Relaxed structures: Fm-3m Al(111) on R-3 CaMgC2O6(10-11)

8 cells of Al(111) on 2 of CaMgC2O6(10-11), with [1-21] along [1-210]; the film is strained by −1.5% and −3.3% in the plane and +2.0% along its normal. The learned potential PET-MAD placed the film on the substrate, for up to three pairs of terminations. DFT then relaxed up to 6 Å on each side of the interface, with the rest of the substrate held and the rest of the film rigid, and the same atoms of each slab alone.

The interface (Al48C20Ca10Mg10O60), relaxed in r2SCAN+rVV10:
148
Lattice="4.7992 0 0 0 10.8837 0 0 0 48" pbc="T T F"
O 4.601 6.489 6.799
Ca 2.394 5.695 7.117
O 1.514 3.619 7.184
O 3.517 2.691 7.587
C 0.131 7.304 7.728
O 1.379 7.641 7.813
C 2.294 2.821 7.86
O 4.086 7.708 8.612
Mg 0.091 3.424 8.833
O 1.741 2.249 8.881
O 0.888 10.18 8.932
O 3.446 4.984 9.04
Mg 2.429 8.933 8.969
O 1.296 5.102 9.586
O 3.596 10.374 9.676
C 2.531 5.1 9.935
C 0.078 10.407 9.866
O 4.251 2.74 10.677
O 1.898 8.053 10.713
Ca 2.422 1.189 10.802
Ca 4.796 6.663 10.829
O 2.881 5.322 11.134
O 0.504 10.729 11.053
C 4.783 2.986 11.82
O 1.261 2.995 11.949
C 2.4 8.382 11.853
O 3.675 8.405 11.984
O 4.029 3.195 12.845
O 1.63 8.637 12.845
O 3.17 0.282 12.905
Mg 2.4 4.459 12.875
O 0.77 5.724 12.905
Mg 0 9.901 12.875
O 1.119 0.507 13.761
O 3.518 5.949 13.761
C 2.4 0.529 13.91
C 0 5.97 13.91
O 1.889 3.688 14.719
O 4.288 9.13 14.719
Ca 0 2.268 14.885
Ca 2.4 7.709 14.885
O 2.91 0.847 15.051
O 0.511 6.289 15.051
C 2.4 4.006 15.86
C 0 9.448 15.86
O 3.68 4.028 16.009
O 1.281 9.47 16.009
Mg 2.4 0.076 16.895
O 0.77 1.34 16.925
O 1.63 4.253 16.864
Mg 0 5.518 16.895
O 3.17 6.782 16.925
O 4.029 9.695 16.864
O 3.518 1.565 17.78
O 1.119 7.007 17.78
C 0 1.587 17.929
C 2.4 7.029 17.929
O 4.288 4.746 18.738
O 1.889 10.188 18.738
Ca 2.4 3.326 18.904
Ca 0 8.767 18.904
O 0.511 1.905 19.07
O 2.91 7.347 19.07
C 0 5.064 19.879
C 2.4 10.506 19.879
O 1.281 5.086 20.028
O 3.68 10.528 20.028
Mg 0 1.134 20.914
O 3.17 2.398 20.944
O 4.029 5.311 20.884
Mg 2.4 6.576 20.914
O 0.77 7.84 20.944
O 1.63 10.753 20.884
O 1.119 2.638 21.781
O 3.535 8.066 21.839
C 2.394 2.659 21.929
C 0.013 8.085 21.955
O 4.29 0.32 22.725
O 1.937 5.759 22.73
Ca 0.007 4.372 22.921
Ca 2.385 9.89 23.009
O 2.891 2.993 23.068
O 0.545 8.384 23.092
C 4.688 0.629 23.927
C 2.343 6.05 23.906
O 1.165 0.656 24.141
O 3.604 6.044 24.195
O 3.849 0.838 24.839
Mg 2.315 2.127 24.822
O 1.492 6.269 24.837
Mg 4.748 7.661 24.886
O 0.659 3.36 25.014
O 3.066 8.752 24.978
O 3.372 3.472 25.837
C 4.613 3.831 25.872
C 2.375 8.438 26.014
O 1.148 8.677 26.114
O 0.145 4.73 26.711
Ca 2.433 5.356 26.803
O 3.028 7.76 26.953
Al 2.953 8.026 28.898
Al 0.533 1.261 29.495
Al 2.935 2.63 29.517
Al 0.541 9.399 29.494
Al 2.938 10.739 29.483
Al 0.548 3.982 29.587
Al 0.565 6.724 29.594
Al 2.965 5.389 29.758
Al 2.125 1.247 31.848
Al 4.509 8.071 31.838
Al 2.134 9.412 31.83
Al 4.525 10.771 31.842
Al 4.526 2.604 31.874
Al 2.13 3.957 31.92
Al 4.556 5.345 31.937
Al 2.132 6.732 31.921
Al 3.742 1.255 34.209
Al 1.342 2.615 34.209
Al 3.742 3.976 34.209
Al 1.342 5.336 34.209
Al 3.742 6.697 34.209
Al 1.342 8.057 34.209
Al 3.742 9.418 34.209
Al 1.342 10.778 34.209
Al 0.542 1.255 36.552
Al 2.942 2.615 36.552
Al 0.542 3.976 36.552
Al 2.942 5.336 36.552
Al 0.542 6.697 36.552
Al 2.942 8.057 36.552
Al 0.542 9.418 36.552
Al 2.942 10.778 36.552
Al 2.135 1.249 38.893
Al 4.535 2.61 38.893
Al 2.135 3.97 38.893
Al 4.535 5.331 38.893
Al 2.135 6.691 38.893
Al 4.535 8.052 38.893
Al 2.135 9.412 38.893
Al 4.535 10.773 38.893
Al 3.728 1.245 41.255
Al 1.329 2.606 41.255
Al 3.728 3.966 41.255
Al 1.329 5.327 41.255
Al 3.728 6.687 41.255
Al 1.329 8.047 41.255
Al 3.728 9.408 41.255
Al 1.329 10.768 41.255

The strained slab of Fm-3m Al(111) alone (Al48), relaxed in r2SCAN+rVV10:
48
Lattice="4.7992 0 0 0 10.8837 0 0 0 25.6" pbc="T T F"
Al 0.45 1.272 6.928
Al 2.849 2.634 6.927
Al 0.45 3.992 6.928
Al 2.848 5.353 6.927
Al 0.449 6.711 6.928
Al 2.849 8.074 6.928
Al 0.449 9.433 6.927
Al 2.849 10.796 6.927
Al 2.047 1.27 9.285
Al 4.447 2.631 9.285
Al 2.046 3.992 9.284
Al 4.445 5.351 9.285
Al 2.045 6.713 9.284
Al 4.446 8.073 9.284
Al 2.047 9.434 9.284
Al 4.446 10.793 9.284
Al 3.631 1.272 11.627
Al 1.231 2.633 11.627
Al 3.631 3.993 11.627
Al 1.231 5.354 11.627
Al 3.631 6.714 11.627
Al 1.231 8.075 11.627
Al 3.631 9.435 11.627
Al 1.231 10.796 11.627
Al 0.432 1.272 13.971
Al 2.831 2.633 13.971
Al 0.432 3.993 13.971
Al 2.831 5.354 13.971
Al 0.432 6.714 13.971
Al 2.831 8.075 13.971
Al 0.432 9.435 13.971
Al 2.831 10.796 13.971
Al 2.025 1.267 16.311
Al 4.424 2.627 16.311
Al 2.025 3.987 16.311
Al 4.424 5.348 16.311
Al 2.025 6.708 16.311
Al 4.424 8.069 16.311
Al 2.025 9.429 16.311
Al 4.424 10.79 16.311
Al 3.618 1.262 18.673
Al 1.218 2.623 18.673
Al 3.618 3.983 18.673
Al 1.218 5.344 18.673
Al 3.618 6.704 18.673
Al 1.218 8.065 18.673
Al 3.618 9.425 18.673
Al 1.218 10.786 18.673
